Relaxed structures: amorphous SiO2/HfO2 with an oxide layer of 75% Mo and 25% Al

Each slab has the added oxide between SiO2 below and HfO2 above. Learned potentials melted, quenched and relaxed it. DFT then relaxed only its middle, for up to 12 steps.

A slab (Al2Hf24Mo6O117Si24), relaxed in r2SCAN:
173
Lattice="10.5 0 0 0 10.5 0 0 0 31" pbc="T T F"
O 2.996 5.014 5.426
O 5.366 3.873 5.827
O 5.246 6.572 5.766
Si 4.455 5.193 6.128
O 0.257 4.085 6.39
O 7.318 8.254 6.361
Si 1.819 4.564 6.493
O 7.016 1.911 6.565
O 10.146 8.079 6.715
O 3.101 0.407 6.947
Si 5.887 7.631 6.851
O 2.465 3.141 7.014
Si 5.922 2.995 7.087
O 4.772 8.794 7.104
O 1.563 6.036 7.157
Si 8.675 8.676 7.199
O 8.685 10.321 7.247
O 2.119 8.527 7.533
Si 8.118 1.306 7.599
Si 0.922 7.451 7.596
Si 3.167 1.871 7.695
O 9.255 2.443 7.71
Si 3.418 9.474 7.68
O 4.739 2.2 7.843
Si 10.026 3.853 7.843
O 4.248 5.209 7.786
O 6.521 4.073 8.177
O 9.201 5.213 8.244
O 6.17 6.789 8.224
O 8.483 7.932 8.624
Si 5.619 5.339 8.697
O 7.323 1.287 9.014
O 0.644 3.569 8.997
Si 9.276 6.598 9.143
O 0.328 7.123 9.089
O 2.486 1.594 9.15
O 3.622 9.763 9.282
Si 3.493 0.669 10.111
O 5.072 5.054 10.165
O 4.899 1.459 10.265
Si 6.488 1.326 10.409
O 0.402 1.581 10.648
Si 0.445 3.203 10.598
O 1.226 9.119 10.743
O 9.299 6.507 10.755
O 2.277 6.609 10.954
Al 0.766 7.455 10.965
O 9.219 10.03 10.993
O 9.47 3.695 11.145
O 7.129 2.565 11.206
O 6.675 0.001 11.311
O 7.075 5.575 11.477
O 3.001 0.34 11.6
O 1.518 3.828 11.638
O 7.467 8.118 11.612
Si 10.238 0.574 11.694
Si 5.485 5.324 11.71
Si 8.097 6.691 11.927
Si 7.894 9.634 11.872
Si 8.394 2.944 12.12
Si 2.005 9.639 12.058
O 4.708 6.676 12.156
Si 3.102 6.877 12.311
O 9.225 1.563 12.609
O 0.257 7.465 12.642
O 5.359 4.148 12.769
O 2.828 8.441 12.8
O 0.759 10.472 12.818
Si 1.591 4.436 13.173
O 2.638 5.67 13.329
O 8.547 6.497 13.437
O 8.312 9.838 13.416
O 7.87 3.587 13.481
O 0.148 5.021 13.64
Si 10.146 6.566 13.827
O 1.87 3.26 14.254
O 5.634 2.036 14.532
Mo 6.198 3.605 14.5
Mo 9.19 0.53 14.675
O 10.093 2.009 15.005
O 4.775 4.718 15.162
O 10.358 7.079 15.308
O 10.212 9.867 15.491
O 7.775 0.644 15.651
Mo 1.039 3.208 16.009
O 7.116 3.76 16.027
O 3.312 7.097 16.299
O 5.97 6.814 16.378
Al 10.01 8.335 16.411
Mo 3.875 5.53 16.537
O 2.314 4.505 16.598
O 10.123 3.907 16.799
O 1.539 1.875 16.873
O 8.315 8.515 16.864
O 8.15 5.862 17.628
Mo 7.102 7.306 17.567
Hf 7.017 0.408 17.721
O 8.476 1.768 17.922
Hf 8.219 3.67 17.912
O 0.412 8.512 17.854
O 5.63 1.646 17.958
O 6.075 9.022 18.027
O 4.659 5.295 18.078
O 1.881 10.248 19.283
O 6.824 3.744 19.449
O 6.659 7.018 19.433
O 9.419 4.057 19.57
Mo 0.646 9.067 19.578
O 6.988 0.238 19.734
O 1.415 7.186 19.764
O 9.732 10.131 19.834
O 4.231 7.177 19.935
O 9.356 7.245 19.891
O 4.348 0.161 19.955
Hf 5.462 1.915 20.015
O 4.233 3.596 19.975
Hf 5.391 8.906 20.029
Hf 5.358 5.362 20.147
Hf 0.007 5.66 20.153
O 1.737 1.906 21.094
O 1.672 5.159 21.178
Hf 2.781 0.211 21.299
Hf 8.315 0.174 21.341
Hf 8.136 3.603 21.292
Hf 2.784 7.169 21.334
O 6.865 2.048 21.446
Hf 2.814 3.483 21.426
O 6.917 5.398 21.449
Hf 8.028 7.252 21.378
O 6.791 8.849 21.404
O 1.508 8.983 21.387
O 9.332 1.91 21.787
O 4.139 5.445 21.815
O 9.456 5.426 21.824
O 4.046 8.877 21.789
O 4.175 1.843 21.851
O 9.234 8.905 21.941
O 2.945 0.16 23.479
O 8.196 0.16 23.468
O 2.946 3.639 23.477
O 8.197 3.637 23.469
O 2.958 7.149 23.474
O 8.209 7.149 23.464
O 0.226 0.151 23.674
O 5.474 0.15 23.674
O 0.226 3.644 23.675
O 5.475 3.644 23.673
O 0.237 7.147 23.665
O 5.485 7.148 23.662
Hf 9.622 8.898 23.95
Hf 4.358 1.898 23.965
Hf 9.609 1.897 23.958
Hf 4.37 5.397 23.956
Hf 9.622 5.395 23.951
Hf 4.369 8.898 23.958
Hf 6.959 7.147 25.05
Hf 1.7 0.148 25.065
Hf 6.953 0.149 25.057
Hf 1.701 3.644 25.064
Hf 6.953 3.644 25.057
Hf 1.707 7.146 25.058
O 2.996 1.899 25.446
O 8.246 1.898 25.437
O 3.004 5.396 25.428
O 8.254 5.396 25.42
O 3.003 8.899 25.43
O 8.255 8.9 25.419
O 0.552 1.897 25.488
O 5.804 1.898 25.486
O 0.563 5.4 25.482
O 5.814 5.402 25.478
O 0.562 8.894 25.481
O 5.815 8.895 25.48

A slab (Al2Hf24Mo6O117Si24), relaxed in r2SCAN:
173
Lattice="10.5 0 0 0 10.5 0 0 0 30" pbc="T T F"
O 10.183 8.895 5.025
O 0.717 1.18 5.249
O 9.416 6.224 5.297
O 10.373 3.712 5.374
O 7.665 4.291 5.646
O 4.187 0.811 5.743
Si 0.645 10.102 5.721
O 5.076 3.48 5.788
Si 9.2 7.764 5.791
O 7.568 8.087 5.845
O 2.51 2.918 5.925
O 2.205 9.547 5.876
Si 9.216 4.729 5.95
Si 0.905 2.618 6.051
O 4.89 8.663 6.198
Si 3.995 2.358 6.317
Si 6.223 4.49 6.394
O 5.842 6.102 6.356
Si 3.746 9.859 6.417
Si 6.169 7.696 6.654
O 10.27 10.38 7.054
O 9.73 7.758 7.326
O 9.373 4.705 7.58
O 0.59 2.769 7.671
O 4.166 2.169 7.938
O 6.368 3.982 7.922
O 3.679 10.112 8.037
Si 9.988 9.17 8.068
O 6.127 0.39 8.219
O 6.428 7.874 8.277
Si 10.389 3.931 8.593
Si 4.596 0.791 8.7
O 1.143 4.948 8.727
O 0.977 9.071 8.688
O 8.571 9.499 8.745
Si 7.57 0.277 9.022
O 8.397 1.671 8.993
Si 6.042 4.331 9.491
O 2.692 7.03 9.554
O 5.886 5.918 9.767
Si 6.417 7.436 9.835
Si 1.484 8.111 9.926
O 9.779 3.6 10.005
Si 1.675 5.769 9.972
O 4.614 3.836 10.089
O 4.229 0.864 10.253
Si 8.512 2.64 10.315
O 7.178 3.569 10.382
O 0.509 6.861 10.43
O 7.204 0.2 10.577
O 5.629 8.654 10.657
O 7.735 7.253 10.83
O 2.246 4.654 10.995
O 1.748 9.031 11.207
Si 3.702 4.064 11.408
Si 6.365 9.823 11.604
O 8.969 1.904 11.679
Si 4.094 1.062 11.859
O 3.704 2.607 12.147
O 5.469 0.394 12.42
O 4.193 5.192 12.45
Si 7.448 7.474 12.427
O 3.016 0.136 12.625
Si 2.476 9.111 12.64
O 7.349 9.083 12.65
O 5.985 6.894 12.83
O 3.533 7.886 12.773
O 9.919 4.14 13.072
Si 4.453 6.604 13.181
Mo 9.278 2.641 13.439
O 0.28 1.205 13.534
O 7.485 2.849 13.546
O 8.472 6.813 13.485
O 1.474 9.09 13.935
Mo 0.652 0.033 14.831
O 4.86 3.504 14.844
O 4.171 6.331 14.775
Al 6.637 3.446 14.95
Si 7.881 6.445 14.963
O 7.086 5.099 15.053
O 9.509 2.545 15.269
O 6.845 7.679 15.332
O 9.67 10.016 15.438
O 2.272 4.253 15.593
Mo 3.882 4.721 15.715
O 9.054 6.55 16.085
O 1.587 0.729 16.173
O 6.959 2.383 16.252
O 5.783 10.213 16.446
Mo 6.248 8.565 16.818
O 0.513 8.176 17.027
O 3.937 1.723 17.31
Hf 9.134 2.618 17.268
O 4.344 4.768 17.407
Hf 5.839 1.501 17.615
O 8.149 4.231 17.625
Mo 10 6.949 17.607
O 4.959 7.766 17.555
Al 2.213 1.721 17.719
O 0.689 2.724 17.775
O 0.603 5.62 17.815
O 7.651 8.608 17.928
O 8.179 1.107 18.126
O 5.972 3.023 19.102
O 8.959 6.257 19.143
O 2.025 0.541 19.161
O 2.744 3.023 19.187
O 6.134 0.311 19.345
O 2.167 8.455 19.277
O 9.952 8.492 19.28
Hf 1.034 4.155 19.437
O 9.561 3.49 19.542
Hf 7.694 4.485 19.532
O 2.646 5.566 19.522
O 6.024 5.708 19.481
Hf 8.058 9.998 19.491
Hf 4.356 4.424 19.628
O 9.905 0.385 19.816
Mo 0.969 9.579 19.938
O 7.681 8.298 20.731
O 4.376 8.101 20.802
Hf 2.723 1.683 20.887
Hf 5.992 1.68 20.9
Hf 2.688 7.068 20.874
Hf 9.507 7.07 20.93
Hf 9.477 2.038 20.984
O 0.936 2.809 21.046
O 7.661 2.999 21.044
Hf 6.031 7.092 20.966
O 4.369 2.991 21.096
O 0.593 5.676 21.091
O 7.855 0.497 21.331
O 0.856 8.28 21.348
O 1.241 0.197 21.439
O 4.318 0.492 21.408
O 4.332 5.639 21.4
O 7.92 5.726 21.386
O 2.6 1.562 23.026
O 6.099 1.559 23.026
O 9.606 1.564 23.027
O 2.598 6.811 23.024
O 6.103 6.808 23.022
O 9.61 6.814 23.025
O 2.596 4.284 23.222
O 6.099 4.282 23.219
O 9.6 4.285 23.219
O 2.601 9.535 23.225
O 6.1 9.532 23.219
O 9.602 9.534 23.224
Hf 0.851 0.15 23.512
Hf 4.349 0.148 23.511
Hf 7.849 0.146 23.511
Hf 0.849 5.401 23.508
Hf 4.347 5.396 23.504
Hf 7.848 5.397 23.506
Hf 2.596 2.811 24.611
Hf 6.096 2.81 24.61
Hf 9.599 2.813 24.611
Hf 2.6 8.06 24.611
Hf 6.1 8.058 24.609
Hf 9.603 8.062 24.613
O 0.85 1.52 24.984
O 4.348 1.515 24.984
O 7.845 1.515 24.982
O 0.846 3.962 25.037
O 4.348 3.956 25.032
O 7.848 3.957 25.033
O 0.85 6.768 24.985
O 4.351 6.763 24.977
O 7.851 6.765 24.978
O 0.852 9.21 25.041
O 4.352 9.205 25.036
O 7.848 9.207 25.037

A slab (Al2Hf24Mo6O117Si24), relaxed in r2SCAN:
173
Lattice="10.5 0 0 0 10.5 0 0 0 30" pbc="T T F"
O 1.71 0.561 5.119
O 2.025 3.406 5.246
O 2.77 6.049 5.508
O 9.518 6.581 5.498
O 8.828 3.955 5.557
O 4.935 7.755 5.621
O 2.35 8.626 5.626
O 10.242 9.147 5.592
Si 1.447 2 5.839
O 10.325 1.927 5.962
Si 1.227 9.735 5.962
O 7.623 1.511 6.067
Si 3.375 7.465 6.077
Si 2.111 4.739 6.222
O 7.717 8.217 6.173
Si 8.882 2.516 6.334
Si 9.522 5.212 6.341
Si 9.323 7.994 6.281
Si 6.15 8.318 6.593
O 0.576 4.932 6.721
O 5.924 9.937 6.685
Si 6.875 0.625 7.233
O 2.175 1.933 7.297
O 3.033 4.495 7.518
O 1.116 10.161 7.551
O 8.635 5.38 7.708
O 3.365 7.484 7.702
O 9.944 7.774 7.787
O 8.842 2.826 7.932
O 5.944 7.46 7.973
O 8.086 10.448 8.078
O 5.98 1.523 8.225
Si 1.67 0.915 8.449
Si 8.258 4.146 8.684
Si 4.543 7.228 8.791
O 6.67 3.954 8.907
Si 3.381 4.43 9.085
Si 5.793 2.661 9.367
O 4.257 3.12 9.405
O 4.244 5.761 9.412
Si 9.863 7.98 9.369
O 0.582 1.407 9.576
O 2.719 0.449 9.652
Si 8.253 10.399 9.673
O 9.572 9.509 9.802
O 2.043 4.263 10.007
O 8.983 4.349 10.078
O 8.654 7.138 10.053
O 4.751 8.165 10.115
O 0.727 7.744 10.245
O 6.871 9.765 10.221
O 8.538 1.281 10.438
Si 1.576 0.845 10.8
O 6.203 2.147 10.846
Si 5.86 8.855 11.094
Si 1.638 3.746 11.49
Si 7.584 1.791 11.655
O 1.928 2.152 11.713
Si 9.069 4.357 11.674
Si 8.383 7.263 11.667
Si 0.613 8.488 11.715
O 1.097 10.053 11.671
O 0.136 4.084 11.946
O 6.867 7.81 11.879
O 5.01 9.749 12.14
O 8.171 3.17 12.29
O 8.593 5.779 12.282
O 9.57 8.261 12.253
O 2.504 4.717 12.511
O 1.602 7.608 12.691
O 7.603 0.677 12.802
O 5.253 4.516 12.779
O 5.045 1.714 13.255
Si 4.801 0.086 13.511
Mo 1.972 6.068 13.663
Mo 5.137 3.398 14.028
O 3.415 10.436 14.3
O 0.635 5.479 14.457
Hf 7.932 0.008 14.685
O 5.807 10.113 14.705
O 3.259 6.374 14.802
O 3.648 3.716 14.972
O 6.511 3.714 15.101
O 8.064 8.674 15.232
O 9.928 0.633 15.358
O 0.516 7.91 15.558
O 7.394 1.294 15.978
O 1.163 2.855 16.229
Hf 4.175 10.265 16.199
O 5.963 6.798 16.445
O 4.905 1.825 16.504
Al 7.272 7.963 16.604
O 3.579 8.42 16.592
Mo 0.098 1.544 16.748
O 2.421 0.761 16.779
Hf 4.084 6.578 16.764
Hf 3.259 2.987 16.939
Hf 6.689 2.785 16.991
O 9.188 2.421 17.17
Mo 0.088 8.088 17.182
O 2.63 4.886 17.446
O 6.468 9.325 17.45
O 8.863 7.548 17.488
O 5.125 4.186 17.712
O 7.941 4.547 17.749
O 0.43 9.82 17.654
O 1.223 7.12 18.138
O 4.208 10.347 18.422
Hf 2.174 0.227 18.781
O 0.458 1.482 18.751
O 6.826 1.629 18.792
O 3.113 2.132 18.803
O 4.021 6.658 18.869
O 10.164 5.436 19.063
O 6.857 6.584 19.082
Hf 6.029 10.237 19.057
Al 5.207 5.192 19.29
Mo 8.447 5.172 19.284
Hf 1.887 5.383 19.282
O 6.605 4.304 20.047
O 7.709 9.041 20.004
O 2.355 9.169 19.963
O 3.78 4.485 20.091
O 8.929 3.612 20.226
O 1.377 3.728 20.349
Hf 0.022 2.247 20.55
O 5.381 8.891 20.549
Hf 7.106 2.467 20.621
Mo 6.935 7.6 20.638
Hf 3.537 7.803 20.574
Hf 3.353 2.688 20.66
O 1.81 1.228 21.004
O 5.23 1.583 20.972
O 8.41 6.421 20.997
O 2.046 6.482 20.962
O 8.739 1.275 21.072
O 5.347 6.492 21.089
O 3.515 2.448 22.713
O 0.009 2.452 22.707
O 7.016 2.455 22.718
O 0.014 7.698 22.703
O 3.524 7.696 22.709
O 7.031 7.703 22.712
O 0.019 5.17 22.905
O 3.521 5.169 22.909
O 7.02 5.176 22.915
O 0.017 10.424 22.897
O 3.523 10.421 22.901
O 7.021 10.425 22.908
Hf 1.768 1.036 23.186
Hf 5.271 1.039 23.199
Hf 8.768 1.043 23.192
Hf 1.77 6.282 23.19
Hf 5.271 6.287 23.198
Hf 8.773 6.291 23.194
Hf 0.016 3.699 24.297
Hf 3.516 3.698 24.301
Hf 7.018 3.705 24.305
Hf 0.021 8.952 24.287
Hf 3.522 8.95 24.291
Hf 7.026 8.953 24.297
O 1.761 2.402 24.662
O 5.263 2.405 24.675
O 8.769 2.41 24.671
O 1.768 4.846 24.724
O 5.265 4.848 24.729
O 8.77 4.853 24.726
O 1.77 7.655 24.657
O 5.276 7.656 24.667
O 8.78 7.659 24.669
O 1.771 10.096 24.712
O 5.271 10.096 24.721
O 8.774 10.103 24.719

A slab (Al2Hf24Mo6O117Si24), relaxed in r2SCAN:
173
Lattice="10.5 0 0 0 10.5 0 0 0 30" pbc="T T F"
O 8.546 9.016 5.075
O 9.991 1.163 5.272
O 8.214 6.169 5.304
O 1.482 3.083 5.7
O 9.409 3.753 5.717
Si 7.879 7.685 5.838
Si 9.007 10.452 5.826
O 6.736 4.058 5.9
O 7.59 0.715 6.043
O 2.165 5.665 5.984
O 6.249 7.796 5.994
Si 10.462 2.546 6.061
Si 8.198 4.75 6.147
O 4.088 3.887 6.321
O 3.49 7.952 6.287
Si 2.477 4.132 6.468
O 5.176 10.099 6.51
Si 4.969 8.501 6.731
Si 5.566 3.624 6.949
Si 2.273 7.023 6.882
O 0.841 7.789 6.931
Si 6.334 0.602 7.061
O 9.816 9.944 7.151
O 5.664 2.043 7.262
O 8.616 7.689 7.276
O 10.492 2.224 7.644
Si 10.016 8.405 7.652
O 8.33 4.993 7.764
O 2.137 4.033 8.053
O 5.89 4.426 8.348
O 4.992 8.235 8.32
O 6.987 0.029 8.427
O 2.608 6.528 8.407
Si 7.31 4.896 9.028
Si 2.602 5.144 9.208
O 10.288 8.231 9.208
Si 5.963 9.376 9.205
Si 0.138 2.207 9.27
O 1.669 1.979 9.818
O 10.049 3.643 9.823
O 7.405 6.314 9.762
O 9.77 0.962 9.944
O 3.977 5.263 10.033
O 4.801 10.01 10.116
O 7.32 3.772 10.171
O 7.064 8.74 10.198
O 4.267 2.63 10.435
O 1.558 5.027 10.414
Si 0.08 7.859 10.723
Si 2.878 2.055 10.941
Si 0.05 4.781 10.883
Si 6.904 7.304 10.897
Al 5.836 3.294 11.031
O 9.977 6.33 11.003
O 1.636 7.784 11.111
O 5.378 7.085 11.296
Si 9.642 0.278 11.42
Si 4.473 5.733 11.508
O 10.059 9.192 11.519
O 3.09 0.597 11.618
Si 4.298 10.051 11.661
O 8.185 0.195 12.114
O 5.385 4.603 12.102
O 6.472 2.191 12.15
O 2.203 2.851 12.226
O 7.825 7.296 12.276
O 0.033 1.264 12.385
O 10.424 4.053 12.354
Si 2.545 7.649 12.428
O 3.64 8.789 12.406
O 3.247 6.206 12.471
O 5.604 10.279 12.57
Si 6.829 0.807 12.725
Si 0.71 2.688 12.781
O 1.619 7.785 13.769
Mo 8.13 7.623 14.055
O 7.008 1.038 14.352
O 0.68 2.575 14.445
O 9.717 8.311 14.605
O 6.944 8.655 14.595
O 8.201 6.102 14.982
O 1.222 10.306 15.018
O 4.237 1.39 15.31
O 5.369 6.566 15.264
Mo 5.83 1.911 15.5
O 5.81 3.592 15.455
Mo 0.899 7.643 15.475
Mo 0.433 1.167 15.617
O 8.798 3.422 15.576
O 0.088 6.114 15.751
O 2.62 6.923 15.986
O 9.296 0.65 16.165
Mo 8.979 4.875 16.408
Mo 4.365 6.855 16.583
O 0.796 8.512 17.006
Al 7.937 0.079 17.141
O 6.601 1.317 17.115
O 1.226 1.635 17.109
O 7.529 8.92 17.235
O 7.522 5.081 17.334
O 4.873 8.339 17.377
O 10.206 4.424 17.705
O 4.741 5.663 17.854
O 7.78 0.185 18.948
O 4.973 3.228 18.936
Hf 6.43 8.763 18.863
O 2.238 6.806 18.956
O 10.151 6.909 18.969
O 2.388 10.242 19.018
O 10.369 10.291 18.977
O 7.535 3.27 19.069
O 1.989 3.369 19.086
Hf 6.263 4.912 19.117
O 5.206 10.406 19.063
Hf 1.189 1.397 19.185
Hf 0.94 5.205 19.204
O 7.104 6.831 19.201
Hf 0.923 8.556 19.255
Hf 6.186 1.635 19.359
O 10.043 1.829 20.343
O 4.741 8.333 20.308
Hf 3.564 3.338 20.456
O 9.967 4.98 20.539
O 4.718 5.167 20.526
Hf 8.734 6.894 20.454
Hf 3.744 10.225 20.486
Hf 8.979 10.377 20.532
Hf 8.766 3.354 20.61
Hf 3.522 6.804 20.552
O 4.714 1.602 20.813
O 10.018 8.585 20.781
O 7.531 8.761 20.804
O 2.236 1.536 20.934
O 7.495 1.578 21.035
O 2.167 5.106 20.973
O 7.445 5.058 20.965
O 2.217 8.554 20.967
O 3.362 3.342 22.622
O 8.612 3.343 22.629
O 3.364 6.84 22.621
O 8.614 6.839 22.628
O 3.363 10.338 22.62
O 8.615 10.34 22.629
O 0.834 3.345 22.817
O 6.086 3.346 22.82
O 0.836 6.844 22.819
O 6.088 6.846 22.822
O 0.835 10.345 22.82
O 6.087 10.347 22.82
Hf 1.949 1.596 23.105
Hf 7.201 1.596 23.112
Hf 1.95 5.095 23.105
Hf 7.202 5.096 23.114
Hf 1.951 8.594 23.106
Hf 7.203 8.596 23.113
Hf 4.615 3.344 24.206
Hf 9.867 3.344 24.211
Hf 4.615 6.845 24.207
Hf 9.867 6.844 24.211
Hf 4.614 10.344 24.206
Hf 9.867 10.344 24.212
O 0.513 1.596 24.633
O 3.32 1.593 24.576
O 5.761 1.595 24.634
O 8.571 1.596 24.585
O 0.514 5.094 24.632
O 3.322 5.096 24.577
O 5.761 5.094 24.634
O 8.572 5.096 24.587
O 0.513 8.596 24.632
O 3.321 8.592 24.578
O 5.761 8.597 24.633
O 8.573 8.592 24.586

A slab (Al2Hf24Mo6O117Si24), relaxed in r2SCAN:
173
Lattice="10.5 0 0 0 10.5 0 0 0 30" pbc="T T F"
O 1.194 2.421 5.02
O 9.444 0.815 5.379
O 3.773 2.955 5.445
O 1.853 4.984 5.402
O 1.628 7.661 5.497
Si 2.246 3.444 5.737
O 3.962 6.274 5.724
O 5.391 8.342 5.654
O 7.312 9.922 5.678
O 5.031 0.62 5.794
Si 0.433 1.247 5.841
O 1.341 10.381 5.798
O 9.752 8.802 5.968
Si 2.404 6.354 6.093
O 6.418 5.698 6.225
Si 0.856 8.887 6.236
Si 8.786 10.09 6.231
Si 5.823 9.786 6.267
Si 4.861 2.137 6.352
O 6.269 3.005 6.364
Si 5.295 6.881 6.367
Si 6.443 4.4 7.217
O 0.125 1.775 7.345
O 2.088 3.343 7.336
O 2.34 6.485 7.722
O 1.108 8.76 7.833
O 8.699 10.322 7.846
O 4.353 1.982 7.903
O 5.719 9.681 7.896
O 5.27 7.155 7.969
O 5.158 4.375 8.212
O 7.704 4.504 8.248
Si 0.986 2.712 8.325
Si 1.553 7.498 8.735
Si 5.941 8.342 8.825
Si 4.447 3.161 9.014
O 0.121 3.906 8.972
O 7.575 8.208 8.975
O 0.298 6.627 9.241
Si 8.407 9.594 9.251
O 1.535 1.708 9.452
O 3.086 3.838 9.572
Si 7.706 4.593 9.886
Si 0.069 5.199 9.946
O 2.37 8.072 10.007
O 9.789 9.444 10.092
O 5.179 2.562 10.344
O 5.253 8.335 10.268
O 7.421 10.421 10.261
O 6.367 5.378 10.424
O 7.679 3.105 10.548
O 9.043 5.293 10.466
Si 1.745 1.372 11.007
O 2.696 0.064 11.066
Si 2.631 4.155 11.092
O 1.235 4.992 11.072
Si 6.393 2.678 11.444
Si 2.395 8.984 11.358
Si 10.178 9.934 11.602
O 0.306 0.948 11.658
O 3.835 5.033 11.707
O 2.332 2.69 11.766
Si 5.451 5.267 11.791
Si 5.186 8.199 11.884
Si 7.287 10.38 11.889
O 0.902 8.947 12.056
O 6.653 1.318 12.258
O 3.635 8.485 12.272
O 6.027 3.902 12.479
O 5.607 6.734 12.457
O 6.264 9.259 12.467
O 8.787 9.992 12.456
O 8.697 2.322 13.979
O 10.404 4.518 13.956
O 1.647 6.741 14.127
O 9.348 7.308 14.239
Al 10.287 2.821 14.379
O 1.591 2.464 14.552
Mo 0.176 6.148 14.67
O 7.901 10.394 15.424
O 5.943 2.006 15.608
Hf 8.034 1.87 15.746
Hf 8.605 8.618 15.656
O 0.065 9.243 15.783
O 10.139 2.138 16.073
O 5.464 5.22 16.106
Mo 1.736 2.285 16.326
O 7.923 4.045 16.395
O 0.192 5.966 16.447
O 7.663 6.994 16.636
O 3.495 2.224 16.704
O 1.616 0.477 16.85
O 3.08 6.495 17.007
O 4.987 10.295 16.973
O 1.38 3.803 17.113
Mo 6.823 5.279 17.074
Mo 5.257 1.433 17.168
Mo 0.316 9.801 17.517
O 9.018 8.963 17.594
O 7.022 1.591 17.857
Al 0.239 5.012 18.008
O 10.139 0.613 18.468
O 6.364 4.104 18.572
O 1.296 8.674 18.553
O 9.414 6.095 18.722
O 6.372 6.489 18.654
Mo 3.164 6.78 18.658
O 4.162 8.281 18.77
Hf 8.042 7.639 18.885
O 10 3.665 18.959
O 4.778 1.815 19.081
O 1.524 5.683 19.151
O 4.069 5.509 19.574
O 1.77 1.797 19.692
Hf 6.742 2.475 19.817
O 9.538 8.704 20.035
O 6.93 9.061 19.953
Hf 10.428 2.079 20.117
O 8.294 1.239 20.348
Hf 6.152 5.428 20.425
O 7.837 4.021 20.637
Hf 9.387 5.261 20.602
Hf 3.519 1.703 20.719
O 7.865 6.586 20.727
O 2.72 7.478 20.715
Hf 1.091 8.814 20.67
Hf 4.512 8.906 20.71
O 2.778 10.087 20.707
Hf 2.236 5.323 21.114
Hf 8.366 9.854 21.051
O 5.482 3.465 21.162
O 2.883 3.565 21.162
O 0.054 0.087 21.291
O 5.252 0.248 21.267
O 0.29 3.841 21.311
O 0.345 6.866 21.316
O 5.331 7.12 21.319
O 4.004 1.879 22.897
O 9.255 1.88 22.895
O 4.003 5.382 22.896
O 9.253 5.382 22.894
O 4.003 8.88 22.894
O 9.254 8.882 22.894
O 1.282 1.873 23.091
O 6.532 1.875 23.092
O 1.282 5.372 23.091
O 6.532 5.372 23.093
O 1.282 8.873 23.091
O 6.532 8.873 23.09
Hf 0.168 0.123 23.38
Hf 5.419 0.123 23.379
Hf 0.169 3.623 23.379
Hf 5.419 3.625 23.38
Hf 0.17 7.123 23.377
Hf 5.419 7.123 23.379
Hf 2.755 1.872 24.481
Hf 8.006 1.874 24.481
Hf 2.754 5.372 24.48
Hf 8.005 5.373 24.479
Hf 2.755 8.872 24.479
Hf 8.005 8.873 24.48
O 9.301 3.628 24.849
O 1.61 0.122 24.905
O 4.051 0.125 24.851
O 6.86 0.123 24.904
O 9.301 0.128 24.853
O 1.609 3.622 24.906
O 4.05 3.627 24.852
O 6.86 3.623 24.908
O 1.609 7.122 24.903
O 4.05 7.128 24.852
O 6.86 7.123 24.905
O 9.301 7.128 24.85
